Relaxed surfaces of AlN2In (P3m1)

Miller indices refer to the conventional cell with roughly a = 3.3 Å, c = 5.4 Å. A slab's termination, or an adsorbate's site, needn't be the most stable one. Unless it was free, the lattice is the bulk crystal's, which may come from another functional.

A (10-10) slab (5 Al, 5 In and 10 N atoms), relaxed in r2SCAN with the first 8 atoms held:
20
Lattice="3.308 0 0 0 5.4542 0 0 0 26.7541" pbc="T T F"
In 1.654 2.761 10.99
N 1.654 4.943 10.99
Al 1.654 0.037 12.9
N 1.654 1.896 12.9
In 0 2.761 13.854
N 0 4.943 13.854
Al 0 0.037 15.764
N 0 1.896 15.764
N 1.654 1.837 7.044
Al 1.654 0.188 7.67
In 0 2.724 7.906
N 0 4.908 8.258
N 0 1.922 9.981
Al 0 0.063 10.143
N 1.654 4.932 16.627
In 1.654 2.756 16.748
Al 1.654 5.373 18.563
N 1.654 1.797 18.737
N 0 4.785 19.231
In 0 2.772 19.535

A (11-20) slab (7 Al, 7 In and 14 N atoms), relaxed in r2SCAN:
28
Lattice="5.4542 0 0 0 5.7296 0 0 0 24.2639" pbc="T T F"
N 1.805 3.879 6.97
In 2.77 2.06 7.126
N 4.796 1.987 7.491
Al 0.137 3.606 7.598
N 1.887 0.969 8.72
In 2.749 4.781 8.662
Al 0.013 0.931 8.881
N 4.931 4.783 8.922
In 2.788 1.891 10.432
N 1.935 3.829 10.416
N 4.976 1.893 10.54
Al 0.06 3.797 10.542
Al 0.074 0.941 12.132
N 1.948 0.951 12.132
In 2.782 4.745 12.132
N 4.977 4.763 12.132
N 4.976 1.893 13.724
Al 0.06 3.797 13.722
In 2.788 1.891 13.832
N 1.935 3.829 13.848
N 4.931 4.783 15.342
Al 0.013 0.931 15.383
N 1.887 0.969 15.543
In 2.749 4.781 15.602
Al 0.137 3.606 16.666
N 4.796 1.987 16.773
In 2.77 2.06 17.137
N 1.805 3.879 17.294

A (10-11) slab (6 Al, 6 In and 12 N atoms), relaxed in r2SCAN with the first 10 atoms held:
24
Lattice="3.308 0 0 1.654 6.1608 0 0 0 29.1334" pbc="T T F"
In 1.654 0.224 11.819
Al 3.308 3.085 12.242
N 1.654 2.156 12.833
N 3.308 4.731 13.107
In 1.654 5.053 14.355
Al 1.654 1.753 14.779
N 3.308 0.824 15.369
N 1.654 3.399 15.643
In 3.308 3.721 16.891
Al 3.308 0.421 17.315
Al 3.308 5.406 7.684
N 1.654 1.05 7.911
N 1.654 4.657 7.968
In 3.308 1.609 9.063
Al 1.654 4.347 9.83
N 3.308 3.429 10.347
N 1.654 6.11 10.544
N 3.308 5.688 17.79
N 3.308 2.053 18.274
In 1.654 2.308 19.61
Al 3.308 5.202 19.615
N 1.654 4.401 20.133
N 1.654 0.555 20.826
In 1.654 5.881 21.873

A (10-13) slab (14 Al, 14 In and 28 N atoms), relaxed in r2SCAN with the first 24 atoms held:
56
Lattice="6.6159 0 0 -1.654 10.179 0 0 0 23.8575" pbc="T T F"
In 1.654 5.208 10.24
In 4.962 5.208 10.24
N 1.654 3.132 10.533
N 4.962 3.132 10.533
N 0 8.796 10.547
N 3.308 8.796 10.547
Al 1.654 9.896 10.498
Al 4.962 9.896 10.498
In 0 2.79 11.775
In 3.308 2.79 11.775
Al 0 7.477 12.033
Al 3.308 7.477 12.033
N 0 0.714 12.068
N 3.308 0.714 12.068
N 1.654 6.378 12.082
N 4.962 6.378 12.082
In 1.654 0.371 13.31
In 4.962 0.371 13.31
N 0 3.959 13.617
N 3.308 3.959 13.617
Al 1.654 5.058 13.568
Al 4.962 5.058 13.568
N 0 8.474 13.603
N 3.308 8.474 13.603
In 3.578 0.04 7.088
In 6.346 0.041 7.089
N 1.63 8.21 7.338
N 4.983 8.211 7.344
N 1.653 3.341 7.639
N 4.962 3.38 7.663
Al 3.307 4.144 7.801
Al 0 4.15 7.809
In 0.001 7.727 8.52
In 3.305 7.702 8.509
Al 1.654 2.035 8.996
Al 4.962 2.064 8.998
N 0.003 5.605 8.964
N 3.305 5.604 8.953
N 0.001 1.037 9.074
N 3.307 1.037 9.074
In 1.656 8.064 14.85
In 4.96 8 14.858
N 1.65 1.61 15.003
Al 0.063 2.658 14.982
Al 3.244 2.655 14.984
N 4.964 1.833 15.237
N 1.657 6.013 15.192
N 4.962 5.894 15.337
Al 1.649 0.148 16.176
Al 4.965 0.219 16.234
N 4.949 9.639 16.324
N 1.665 9.669 16.336
N 1.052 3.656 16.51
N 2.256 3.655 16.511
In 0.074 5.771 16.702
In 3.237 5.768 16.701
